Relaxed structures from a DFT study of the asymmetric 59° grain boundary (-9 3 4)/(7 -1 -16) in C11b WSi2

They can include metastable forms and reference structures, such as a clean host or a free molecule. Learned potentials proposed many of the starting structures, and made any amorphous part.

A form of the boundary (184 Si and 92 W atoms), relaxed in r2SCAN:
276
Lattice="10.1499 0 0.0018 0.9919 11.9084 0.0122 1.8298 -5.9322 31.486" pbc="T T T"
Si 4.049 3.281 0.044
W 2.018 9.897 0.172
Si 9.127 4.584 0.272
Si 7.085 11.175 0.393
W 4.046 5.871 0.493
Si 1.007 0.563 0.627
Si 9.127 7.144 0.725
W 6.084 1.837 0.828
Si 4.046 8.457 0.949
Si 0.995 3.115 1.056
W 9.114 9.727 1.154
Si 6.088 4.407 1.262
Si 4.046 11.003 1.399
W 0.993 5.698 1.5
Si 8.118 0.39 1.618
Si 6.078 6.988 1.705
W 3.045 1.668 1.834
Si 1 8.272 1.947
Si 8.107 2.931 2.082
Si 3.026 4.249 2.243
W 6.074 9.564 2.167
Si 11.142 10.823 2.408
W 8.106 5.51 2.478
Si 5.07 0.217 2.646
Si 3.019 6.818 2.706
W 10.139 1.496 2.819
Si 8.159 8.118 2.965
Si 5.079 2.767 3.052
W 3.048 9.384 3.16
Si 10.108 4.059 3.299
W 5.053 5.354 3.426
Si 8.104 10.669 3.417
Si 2.035 0.048 3.635
W 7.089 1.327 3.834
Si 10.073 6.648 3.847
Si 2.005 2.603 4.025
Si 5.059 7.971 3.964
W 10.179 9.238 4.118
Si 7.099 3.889 4.332
W 1.997 5.191 4.442
Si 7.041 6.484 4.501
Si 5.077 10.481 4.48
Si 9.131 -0.13 4.619
W 4.064 1.161 4.863
Si 1.998 7.819 4.987
W 7.083 9.041 5.096
Si 4.006 3.738 5.182
Si 9.054 2.409 5.27
Si 2.084 10.308 5.389
W 9.112 4.958 5.521
Si 4.017 6.358 5.522
Si 6.045 -0.331 5.711
W 1.037 0.98 5.751
Si 6.107 2.337 6.063
Si 0.952 3.571 6.229
W 4.067 8.869 6.166
Si 9.133 10.033 6.278
W 5.922 4.926 6.418
Si 11.132 6.26 6.551
Si 7.575 6.806 6.64
Si 3.038 -0.465 6.76
W 8.049 0.63 6.84
Si 2.926 2.181 7.018
W 2.993 4.782 7.245
W 11.272 8.76 7.325
Si 10.269 -0.639 7.367
Si 6.34 9.129 7.507
Si 4.712 6.832 7.736
W 4.928 0.905 7.868
Si 8.99 8.052 7.885
Si 9.416 5.376 8.085
Si 4.781 3.413 8.156
Si 2.287 6.823 8.538
Si 6.993 4.566 8.622
W 9.175 2.914 8.68
Si 1.553 3.373 8.677
Si 6.918 1.97 8.82
W 1.622 0.841 8.879
Si 6.789 -0.554 8.981
Si 9.215 0.431 9.132
Si 2.602 10.04 9.135
W 4.122 -1.217 9.175
Si 10.222 9.518 9.524
Si 5.201 8.162 9.736
W 7.66 8.918 9.725
W 10.19 6.988 9.91
Si 7.751 6.389 10.076
W 2.648 4.983 10.303
Si 5.075 5.66 10.286
Si 10.292 4.467 10.381
Si 2.77 2.447 10.633
W 5.333 3.116 10.587
Si 7.842 3.691 10.682
Si 10.339 1.88 10.805
Si 5.215 0.551 10.883
Si 2.669 -0.097 11.008
W 7.777 1.202 11.025
W 10.274 -0.722 11.199
Si 7.726 -1.358 11.387
Si 5.188 -1.978 11.476
Si 11.375 8.601 11.595
W 3.707 9.278 11.554
Si 8.773 7.965 11.84
Si 3.616 6.756 11.943
W 6.224 7.304 11.943
Si 11.322 6.06 12.089
W 8.763 5.4 12.277
Si 6.234 4.758 12.396
Si 3.715 4.106 12.451
W 11.322 3.466 12.595
Si 6.227 2.15 12.835
Si 8.817 2.807 12.776
W 3.717 1.526 12.881
Si 1.188 0.895 13.007
Si 8.793 0.215 13.164
Si 3.693 -1.032 13.33
W 6.241 -0.394 13.27
Si 1.167 -1.691 13.425
W 8.799 -2.328 13.582
Si 7.238 8.952 13.709
Si 4.687 8.3 13.778
W 2.159 7.668 13.916
Si 9.797 7.023 14.043
Si 7.24 6.37 14.155
Si 2.175 5.106 14.348
W 4.705 5.735 14.255
Si 9.801 4.437 14.476
W 7.254 3.801 14.598
Si 4.708 3.168 14.689
Si 2.181 2.512 14.775
W 9.806 1.863 14.929
Si 7.266 1.223 15.043
Si 4.706 0.58 15.114
W 2.181 -0.053 15.231
Si 9.812 -0.707 15.373
Si 7.26 -1.351 15.457
W 4.714 -1.984 15.575
Si 2.188 -2.621 15.686
Si 10.789 8.629 15.806
W 8.264 7.992 15.917
Si 5.717 7.359 16.035
Si 3.165 6.715 16.119
W 10.796 6.061 16.261
Si 5.711 4.784 16.449
Si 8.271 5.428 16.378
W 3.171 4.145 16.562
Si 10.796 3.496 16.716
Si 8.269 2.84 16.802
W 5.723 2.207 16.894
Si 3.176 1.571 17.015
Si 10.802 0.902 17.144
W 8.272 0.273 17.237
Si 5.737 -0.362 17.337
Si 3.18 -1.015 17.449
W 10.818 -1.66 17.576
Si 8.29 -2.292 17.714
Si 5.74 -2.944 17.782
W 4.178 8.336 17.91
Si 11.81 7.699 18.067
W 6.736 6.402 18.222
Si 9.284 7.04 18.162
Si 4.184 5.793 18.327
Si 11.79 5.113 18.484
W 9.26 4.482 18.611
Si 4.16 3.201 18.715
Si 6.75 3.858 18.656
W 1.655 2.542 18.896
Si 9.262 1.902 19.041
Si 6.743 1.25 19.096
W 4.214 0.608 19.214
Si 1.656 -0.052 19.403
W 6.754 -1.296 19.548
Si 9.362 -0.748 19.549
Si 4.204 -1.957 19.652
W 9.27 -3.27 19.937
Si 1.602 -2.593 19.896
Si 7.789 7.986 20.015
Si 5.251 7.366 20.104
W 2.703 6.73 20.292
W 5.2 4.806 20.467
Si 10.308 6.105 20.484
Si 7.762 5.457 20.608
Si 2.638 4.128 20.687
Si 5.135 2.317 20.809
W 7.644 2.892 20.905
Si 10.207 3.561 20.859
Si 2.685 1.541 21.11
Si 7.902 0.348 21.206
W 10.329 1.024 21.188
Si 5.226 -0.381 21.416
W 2.787 -0.98 21.582
W 5.317 -2.91 21.767
Si 7.776 -2.154 21.756
Si 2.755 -3.51 21.967
W 8.856 7.225 22.316
Si 10.375 -4.032 22.357
Si 3.762 5.577 22.359
Si 6.188 6.562 22.511
W 11.355 5.167 22.613
Si 6.06 4.038 22.672
Si 11.424 2.635 22.815
W 3.802 3.094 22.812
Si 5.985 1.442 22.87
Si 10.69 -0.815 22.954
Si 8.196 2.595 23.335
Si 3.562 0.632 23.407
Si 3.987 -2.044 23.606
W 8.049 5.103 23.624
Si 8.265 -0.824 23.756
Si 6.638 -3.121 23.985
Si 2.708 6.647 24.124
W 1.705 -2.752 24.167
W 9.984 1.225 24.246
Si 10.051 3.827 24.474
W 4.928 5.378 24.652
Si 9.939 6.473 24.732
Si 5.402 -0.798 24.852
Si 1.846 -0.252 24.941
W 7.055 1.082 25.073
Si 3.844 -4.025 25.213
W 8.91 -2.861 25.326
Si 12.026 2.437 25.263
Si 6.87 3.671 25.429
W 11.94 5.028 25.741
Si 6.932 6.339 25.781
Si 8.96 -0.35 25.969
W 3.865 1.05 25.971
Si 10.893 -4.3 26.102
Si 3.923 3.599 26.222
Si 8.971 2.27 26.31
W 5.894 -3.033 26.396
Si 10.979 -1.811 26.505
W 8.913 4.847 26.628
Si 3.846 6.138 26.872
Si 7.9 -4.473 27.012
Si 5.936 -0.476 26.991
W 10.98 0.817 27.05
Si 5.879 2.119 27.16
W 2.799 -3.23 27.374
Si 7.918 -1.963 27.527
Si 10.972 3.405 27.467
Si 2.904 -0.64 27.644
W 5.888 4.68 27.657
Si 10.942 5.96 27.857
Si 4.873 -4.661 28.074
W 7.924 0.654 28.065
Si 2.869 1.949 28.192
W 9.929 -3.376 28.331
Si 7.898 3.241 28.44
Si 4.818 -2.11 28.526
W 2.838 4.512 28.673
Si 9.958 -0.81 28.785
Si 7.907 5.791 28.846
W 4.871 0.498 29.014
Si 1.835 -4.815 29.083
Si 9.951 1.759 29.249
W 6.903 -3.556 29.325
Si 4.87 3.077 29.41
Si 11.977 -2.264 29.545
W 9.932 4.34 29.658
Si 6.899 -0.98 29.787
Si 4.859 5.618 29.874
W 11.984 0.31 29.991
Si 8.931 -4.995 30.093
Si 6.889 1.601 30.229
W 3.863 -3.719 30.338
Si 11.982 2.893 30.436
Si 8.931 -2.449 30.543
W 6.893 4.171 30.663
Si 3.85 -1.136 30.767
Si 11.97 5.445 30.865
W 8.932 0.137 30.999
Si 5.892 -5.167 31.098
Si 3.85 1.424 31.219
W 10.959 -3.889 31.32
Si 8.928 2.726 31.448

A form of the boundary (190 Si and 95 W atoms), relaxed in r2SCAN:
285
Lattice="10.1499 0 0.0045 0.9919 11.9084 0.005 -1.4828 4.2804 32.3673" pbc="T T T"
Si 4.05 3.278 0.05
W 2.011 9.903 0.17
Si 9.13 4.587 0.266
Si 7.086 11.17 0.389
W 4.047 5.869 0.497
Si 1.014 0.563 0.618
Si 9.127 7.15 0.712
W 6.085 1.836 0.825
Si 4.046 8.46 0.965
Si 1.004 3.103 1.057
W 9.116 9.731 1.159
Si 6.079 4.414 1.265
Si 4.038 11 1.412
W 1.004 5.691 1.483
Si 8.111 0.38 1.625
Si 6.07 6.983 1.712
W 3.037 1.662 1.847
Si 8.116 2.928 2.028
Si 1.007 8.287 1.956
W 6.078 9.555 2.18
Si 3.03 4.246 2.261
Si 1.008 10.838 2.39
W 8.115 5.516 2.475
Si 6.06 12.113 2.628
Si 3.04 6.807 2.721
W -0.013 1.481 2.841
Si 8.127 8.123 2.934
Si 5.05 2.765 3.049
W 3.032 9.391 3.173
Si 10.141 4.067 3.282
W 5.06 5.354 3.457
Si 8.113 10.637 3.454
Si 10.15 6.638 3.676
Si 2.98 11.95 3.688
W 7.089 1.31 3.818
Si 5.063 7.969 4.006
Si 1.997 2.604 4.082
W 10.187 9.209 4.102
Si 7.086 3.867 4.202
W 2.013 5.179 4.444
Si 7.036 6.483 4.549
Si 5.038 10.505 4.47
Si 10.06 11.743 4.691
W 4.017 1.159 4.826
Si 2.05 7.792 4.941
Si 9.145 2.394 5.024
W 7.121 9.038 5.165
Si 4.018 3.738 5.292
W 9.111 5.02 5.434
Si 2.03 10.322 5.519
Si 7.038 11.627 5.578
Si 4.126 6.362 5.699
Si 9.269 7.747 5.806
W 0.908 1.006 5.865
Si 5.952 2.212 6.033
W 4.038 8.888 6.128
Si 0.924 3.566 6.313
W 6.093 4.79 6.312
Si 1.042 6.181 6.49
Si 7.389 6.904 6.845
Si 7.967 3.284 6.854
Si 4.028 11.502 6.89
Si 2.978 2.077 7.034
W 8.854 12.671 6.954
Si 8.431 10.125 7.236
W 1.012 8.678 7.314
W 3.074 4.794 7.36
Si 0.804 11.221 7.51
Si 6.001 9.239 7.623
Si 2.992 7.301 7.986
Si 9.332 7.266 8.201
W 5.436 6.782 8.26
W 8.406 4.911 8.577
Si 5.74 4.21 8.661
Si 0.815 5.379 8.659
Si 5.904 1.49 8.907
Si 8.549 2.274 8.949
W 0.9 2.908 8.862
Si 3.35 3.281 9.135
Si 1.889 12.298 9.316
W 4.374 12.788 9.269
W 6.955 10.913 9.447
Si 9.431 11.618 9.407
Si 4.381 10.291 9.515
Si 1.846 9.615 9.604
Si 6.855 8.37 9.874
W 9.392 9.043 9.879
Si 4.189 7.802 10.126
Si 6.819 5.858 10.335
W 1.725 7.119 10.29
Si 9.359 6.457 10.439
W 4.315 5.147 10.541
Si 9.449 3.877 10.721
Si 1.824 4.543 10.713
W 6.896 3.218 10.755
Si 1.857 1.929 11.098
Si 4.431 2.491 11.056
Si 7.91 12.589 11.244
W 10.456 13.232 11.189
Si 5.387 11.863 11.395
W 2.819 11.281 11.517
Si 0.303 10.654 11.595
Si 7.874 10.021 11.694
W 5.353 9.355 11.863
Si 2.798 8.747 11.984
Si 0.268 8.121 12.077
W 7.864 7.444 12.191
Si 5.339 6.8 12.299
Si 2.807 6.169 12.421
Si 7.884 4.863 12.617
W 0.278 5.505 12.556
Si 5.358 4.213 12.704
W 2.832 3.569 12.882
Si 0.297 2.939 12.977
Si 7.911 2.277 13.051
W 6.387 13.541 13.199
Si 3.835 12.901 13.309
Si 1.294 12.257 13.392
W 8.901 11.634 13.511
Si 6.375 10.981 13.632
Si 3.819 10.332 13.739
W 1.282 9.704 13.87
Si 8.895 9.072 13.967
Si 6.346 8.413 14.066
W 3.826 7.77 14.2
Si 1.289 7.136 14.315
Si 8.891 6.482 14.396
W 6.366 5.834 14.504
Si 3.838 5.201 14.637
Si 1.295 4.542 14.745
W 8.905 3.912 14.843
Si 6.377 3.27 14.964
Si 3.839 2.612 15.068
W 2.292 13.887 15.189
Si 9.913 13.253 15.297
Si 7.375 12.589 15.401
W 4.834 11.958 15.517
Si 2.3 11.323 15.642
Si 9.904 10.672 15.729
W 7.371 10.028 15.85
Si 4.839 9.394 15.972
Si 2.295 8.742 16.068
W -0.238 8.101 16.183
Si 7.378 7.459 16.298
Si 4.835 6.807 16.394
W 2.302 6.173 16.516
Si -0.231 5.53 16.637
Si 7.374 4.878 16.725
W 4.84 4.243 16.849
Si 2.299 3.612 16.965
Si -0.239 2.948 17.07
W 7.382 2.315 17.177
Si 5.835 13.589 17.298
Si 3.296 12.931 17.402
W 0.769 12.289 17.523
Si 8.378 11.659 17.621
Si 5.835 11.001 17.73
W 3.307 10.367 17.863
Si 0.782 9.72 17.97
Si 8.385 9.065 18.051
W 5.848 8.431 18.167
Si 3.328 7.788 18.3
Si 0.778 7.129 18.399
W 8.392 6.497 18.497
Si 5.855 5.87 18.628
Si 3.299 5.22 18.735
W 0.772 4.567 18.856
Si 8.379 3.944 18.975
Si 5.839 3.3 19.057
W 3.287 2.66 19.167
Si 1.763 13.924 19.315
Si 9.377 13.262 19.389
W 6.841 12.632 19.484
Si 1.79 11.338 19.749
Si 4.316 11.988 19.662
W 9.396 10.696 19.81
Si 6.867 10.033 19.945
Si 4.334 9.401 20.067
W 1.81 8.757 20.176
Si 9.406 8.08 20.29
Si 6.876 7.454 20.382
W 4.32 6.847 20.503
Si 1.799 6.181 20.673
W 6.854 4.92 20.849
Si 9.37 5.547 20.771
Si 4.287 4.338 20.972
Si 1.763 3.612 21.123
W -0.782 2.969 21.177
Si 5.242 13.71 21.311
Si 7.817 14.273 21.269
Si 0.225 12.324 21.645
W 2.777 12.983 21.611
Si 7.85 11.658 21.654
W 5.359 11.055 21.825
Si 0.315 9.744 21.927
Si 2.855 10.343 22.032
W 7.948 9.082 22.077
Si 5.484 8.399 22.24
W 0.281 7.159 22.488
Si 2.818 7.831 22.492
Si 7.828 6.586 22.762
W 2.719 5.288 22.919
Si 5.293 5.91 22.851
Si 0.243 4.583 22.959
W 5.299 3.413 23.097
Si 7.784 3.904 23.051
Si 6.323 12.92 23.231
Si 1.125 13.927 23.417
W 8.774 13.293 23.504
Si 3.769 14.711 23.46
Si 8.859 10.822 23.708
Si 3.933 11.991 23.705
W 1.267 11.29 23.789
W 4.237 9.42 24.107
Si 0.341 8.935 24.165
Si 6.681 8.9 24.381
Si 3.672 6.962 24.743
Si 8.87 4.98 24.856
W 6.6 11.407 25.006
Si 1.243 6.076 25.13
W 8.662 7.523 25.052
Si 6.695 14.124 25.333
W 0.82 3.53 25.413
Si 5.645 4.699 25.476
Si 2.284 9.298 25.522
Si 1.706 12.917 25.513
Si 8.632 10.02 25.876
W 3.58 11.411 26.054
Si 8.75 12.636 26.053
W 5.636 7.314 26.238
Si 3.722 13.989 26.334
W 8.766 15.195 26.501
Si 0.405 8.454 26.56
Si 5.548 9.839 26.668
Si 2.635 4.574 26.788
Si 7.643 5.879 26.847
W 0.562 11.181 26.932
Si 5.655 12.463 27.074
W 2.552 7.163 27.201
Si 0.528 13.807 27.342
Si 7.624 8.409 27.425
W 5.656 15.042 27.54
Si -0.387 4.458 27.675
Si 2.637 9.719 27.817
Si 4.635 5.696 27.896
W 7.661 11.022 27.923
Si 2.588 12.334 28.165
W -0.513 6.993 28.264
Si 7.676 13.597 28.285
Si 4.611 8.233 28.36
W 2.584 14.891 28.549
Si 6.694 4.251 28.678
Si -0.477 9.563 28.69
Si 1.561 5.564 28.912
W 4.614 10.847 28.909
Si -0.468 12.134 29.084
W 6.641 6.81 29.193
Si 4.623 13.437 29.318
Si 1.547 8.078 29.432
W 9.687 14.72 29.525
Si 6.634 9.394 29.646
Si 3.614 4.088 29.738
W 1.559 10.685 29.891
Si 8.666 5.363 29.976
Si 6.644 11.955 30.105
W 3.596 6.646 30.186
Si 1.558 13.273 30.338
Si 8.666 7.915 30.41
W 6.636 14.54 30.519
Si 3.604 9.219 30.655
Si 1.562 15.821 30.742
W 8.67 10.51 30.884
Si 5.636 5.201 30.954
Si 3.594 11.788 31.101
W 0.558 6.47 31.207
Si 8.669 13.098 31.309
Si 5.628 7.741 31.402
W 3.589 14.365 31.541
Si 0.547 9.051 31.654
Si 8.659 15.638 31.748
W 5.626 10.332 31.869
Si 2.587 5.031 31.977
Si 0.544 11.614 32.101
W 7.662 6.298 32.196
Si 5.623 12.923 32.317

A form of the boundary (198 Si and 99 W atoms), relaxed in r2SCAN:
297
Lattice="10.1499 0 0.0031 0.9919 11.9084 -0.0064 0.5361 2.0837 33.8462" pbc="T T T"
W 0 0 0
Si 8.108 6.606 0.125
Si 5.073 1.275 0.215
W 3.032 7.88 0.334
Si 10.139 2.583 0.447
Si 8.108 9.152 0.562
W 5.069 3.855 0.66
Si 3.024 10.46 0.789
Si 10.14 5.132 0.885
W 8.094 11.734 0.988
Si 5.066 6.435 1.123
Si 2.022 1.1 1.218
W 10.141 7.707 1.336
Si 7.101 2.409 1.431
W 2.016 3.684 1.649
Si 5.063 8.978 1.572
Si 10.13 10.28 1.778
Si 7.096 4.964 1.893
W 5.058 11.557 2.007
Si 2.022 6.266 2.122
Si 9.13 0.923 2.213
W 7.097 7.537 2.344
Si 4.045 2.237 2.42
Si 2.021 8.807 2.563
W 9.117 3.511 2.673
Si 7.086 10.101 2.789
Si 4.047 4.795 2.874
W 1.998 11.385 2.993
Si 9.136 6.088 3.131
Si 6.095 0.747 3.199
W 4.057 7.358 3.33
Si 0.987 2.057 3.429
W 6.087 3.34 3.648
Si 9.126 8.639 3.586
Si 4.025 9.927 3.812
Si 0.992 4.641 3.885
W 9.12 11.207 3.969
Si 3.019 0.583 4.193
Si 6.099 5.94 4.159
W 1.021 7.195 4.342
Si 8.085 1.876 4.424
W 2.996 3.174 4.594
Si 6.082 8.456 4.644
Si 0.992 9.749 4.787
Si 8.073 4.486 4.927
W 6.061 11.036 4.99
Si 3.039 5.776 5.157
Si 10.138 0.4 5.269
W 8.148 7.029 5.31
Si 4.99 1.69 5.354
W 10.158 3.028 5.627
Si 3.121 8.279 5.599
Si 4.97 4.331 5.727
Si 8.093 9.601 5.788
W 3.02 10.873 5.956
Si 10.237 5.621 6.179
Si 8.018 12.094 6.184
W 5.072 6.863 6.324
Si 1.968 1.565 6.4
W 6.952 2.791 6.56
Si 10.12 8.086 6.603
Si 2.029 4.137 6.812
Si 5.167 9.434 6.912
W 10.025 10.663 7.007
Si 8.898 1.495 7.211
Si 4.99 12.05 7.182
W 2.065 6.693 7.41
W 4.032 2.716 7.455
W 8.434 4.714 7.644
Si 2.109 9.224 7.562
Si 7.286 7.025 7.654
Si 5.809 4.813 7.928
Si 10.343 3.122 8.269
Si 5.909 1.486 8.443
Si 3.199 4.804 8.814
Si 2.496 1.288 8.856
W 10.217 0.635 9.016
Si 8.813 11.812 9.022
Si 8.65 9.269 9.083
W 3.57 10.664 9.106
Si 6.102 11.132 9.083
Si 3.568 7.903 9.333
W 6.069 8.68 9.279
Si 0.967 10.106 9.362
Si 0.908 7.353 9.588
Si 6.033 6.103 9.943
W 8.554 6.788 9.865
W 0.912 4.85 10.027
Si 8.561 4.236 10.159
Si 6.058 3.473 10.407
W 3.564 2.875 10.5
Si 1.044 2.327 10.589
Si 8.669 1.634 10.697
W 6.183 0.921 10.819
Si 4.615 12.264 10.889
Si 2.101 11.595 11.083
Si 4.568 9.653 11.243
Si 7.155 10.266 11.206
W 9.656 10.953 11.206
W 2.04 9.018 11.394
Si 9.646 8.4 11.532
Si 7.099 7.775 11.625
Si 2.112 6.452 11.708
W 4.605 7.152 11.749
Si 9.658 5.819 11.967
Si 4.54 4.617 12.102
W 7.123 5.167 12.096
Si 2.049 3.948 12.239
W 9.638 3.272 12.424
Si 7.126 2.617 12.574
Si 4.592 1.993 12.666
W 2.067 1.336 12.808
Si 10.673 12.61 12.903
Si 8.128 11.927 13.029
W 5.603 11.302 13.092
Si 3.08 10.654 13.222
Si 10.68 9.983 13.336
W 8.12 9.366 13.447
Si 5.587 8.731 13.524
Si 3.049 8.071 13.613
W 10.678 7.439 13.753
Si 8.134 6.81 13.878
Si 5.576 6.163 13.953
W 3.049 5.532 14.083
Si 10.682 4.886 14.193
Si 8.13 4.234 14.315
W 5.602 3.599 14.44
Si 3.067 2.978 14.534
Si 0.529 2.308 14.643
W 8.146 1.664 14.778
Si 5.604 1.028 14.887
Si 4.069 12.281 14.976
W 1.533 11.636 15.101
Si 9.151 10.995 15.224
Si 6.6 10.344 15.31
W 4.069 9.711 15.427
Si 1.541 9.064 15.543
Si 9.149 8.412 15.636
W 6.608 7.782 15.759
Si 4.075 7.148 15.866
Si 1.53 6.493 15.964
W 9.147 5.856 16.09
Si 6.609 5.225 16.206
Si 4.061 4.573 16.298
W 1.53 3.935 16.423
Si 9.15 3.293 16.545
Si 6.605 2.644 16.639
W 4.076 1.998 16.759
Si 1.545 1.364 16.869
Si 10.144 12.61 16.979
W 7.612 11.975 17.088
Si 5.083 11.33 17.208
Si 2.538 10.68 17.302
W 10.158 10.039 17.424
Si 7.628 9.4 17.549
Si 5.079 8.748 17.641
W 2.541 8.118 17.757
Si 10.158 7.48 17.883
Si 7.614 6.826 17.981
W 5.08 6.191 18.088
Si 2.539 5.561 18.211
Si 10.147 4.909 18.305
W 7.619 4.263 18.42
Si 5.088 3.629 18.537
Si 2.537 2.978 18.623
W 10.155 2.337 18.746
Si 7.62 1.692 18.872
Si 6.084 12.945 18.96
W 3.542 12.309 19.069
Si 11.159 11.665 19.205
Si 8.621 10.996 19.313
W 6.086 10.374 19.407
Si 3.558 9.74 19.532
Si 1.007 9.087 19.654
W 8.639 8.441 19.764
Si 6.112 7.811 19.894
Si 3.554 7.163 19.969
W 1.01 6.534 20.095
Si 8.64 5.902 20.234
Si 6.101 5.242 20.323
W 3.568 4.607 20.4
Si 1.008 3.99 20.511
Si 8.609 3.319 20.626
Si 3.56 2.046 20.818
W 6.085 2.671 20.755
Si 1.015 1.363 20.944
W 9.621 12.637 21.039
Si 7.096 11.98 21.181
Si 4.562 11.356 21.273
W 2.05 10.701 21.423
Si 9.639 10.025 21.608
Si 7.148 9.356 21.745
W 4.565 8.806 21.751
Si 2.031 8.154 21.88
W 7.083 6.822 22.098
Si 9.576 7.521 22.14
Si 4.59 6.198 22.222
Si 2.042 5.573 22.315
W 9.648 4.955 22.454
W 2.032 3.02 22.642
Si 4.533 3.707 22.641
Si 7.12 4.32 22.605
Si 9.587 2.378 22.764
Si 7.073 1.71 22.959
W 5.505 13.052 23.029
Si 3.019 12.339 23.151
W 8.125 11.098 23.347
Si 10.644 11.646 23.258
Si 5.631 10.5 23.44
Si 3.128 9.737 23.688
W 10.776 9.123 23.821
Si 5.655 7.87 23.904
W 3.134 7.185 23.982
Si 10.78 6.62 24.26
Si 10.721 3.867 24.485
Si 8.12 6.07 24.514
W 5.619 5.293 24.569
W 8.118 3.309 24.742
Si 2.875 2.162 24.825
Si 5.586 2.841 24.764
Si 3.039 4.704 24.764
W 1.471 13.338 24.831
Si 8.489 9.17 25.034
Si 9.193 12.685 24.992
Si 5.779 12.487 25.405
Si 1.345 10.851 25.578
Si 5.879 9.16 25.919
Si 4.402 6.948 26.194
W 3.255 9.259 26.204
Si 9.579 4.749 26.285
W 9.623 7.28 26.438
W 7.657 11.257 26.392
Si 2.79 12.478 26.636
Si 6.698 1.923 26.665
W 1.663 3.31 26.841
Si 6.521 4.539 26.935
Si 9.659 9.836 27.036
Si 1.568 5.887 27.244
W 4.736 11.183 27.287
Si 9.72 12.408 27.447
W 6.617 7.111 27.524
Si 3.671 1.879 27.664
Si 1.451 8.352 27.669
W 8.668 3.1 27.892
Si 3.595 4.372 28.059
Si 6.718 9.642 28.12
Si 8.567 5.694 28.248
W 1.531 10.945 28.22
W 3.54 6.944 28.537
Si 6.698 12.283 28.494
Si 1.55 13.573 28.578
Si 8.649 8.197 28.69
W 5.627 2.937 28.857
Si 3.615 9.487 28.92
Si 10.696 4.224 29.06
Si 5.606 5.517 29.203
W 8.692 10.799 29.254
Si 3.603 12.097 29.424
W 10.667 6.779 29.506
Si 5.589 8.034 29.688
Si 8.669 13.391 29.654
W 2.568 2.766 29.879
Si 7.663 4.046 30.035
Si 10.696 9.332 29.962
W 5.602 10.633 30.2
Si 2.562 5.334 30.262
Si 10.701 11.916 30.419
W 7.631 6.615 30.517
Si 5.593 13.226 30.648
Si 2.552 7.885 30.716
W 9.69 2.588 30.854
Si 7.641 9.179 30.973
Si 4.602 3.872 31.059
W 2.571 10.463 31.174
Si 9.667 5.166 31.284
Si 7.643 11.736 31.427
W 4.592 6.437 31.503
Si 2.558 13.051 31.635
Si 9.666 7.707 31.725
W 6.63 2.416 31.84
Si 4.592 9.009 31.954
Si 1.558 3.693 32.069
W 9.672 10.289 32.198
Si 6.626 4.995 32.275
Si 4.587 11.564 32.416
W 1.547 6.266 32.512
Si 9.666 12.873 32.629
Si 6.622 7.538 32.725
W 3.594 2.239 32.859
Si 1.548 8.841 32.962
Si 8.664 3.513 33.058
W 6.619 10.118 33.187
Si 3.58 4.821 33.286
Si 1.549 11.39 33.4
W 8.656 6.093 33.513
Si 6.615 12.698 33.632
Si 3.58 7.367 33.722
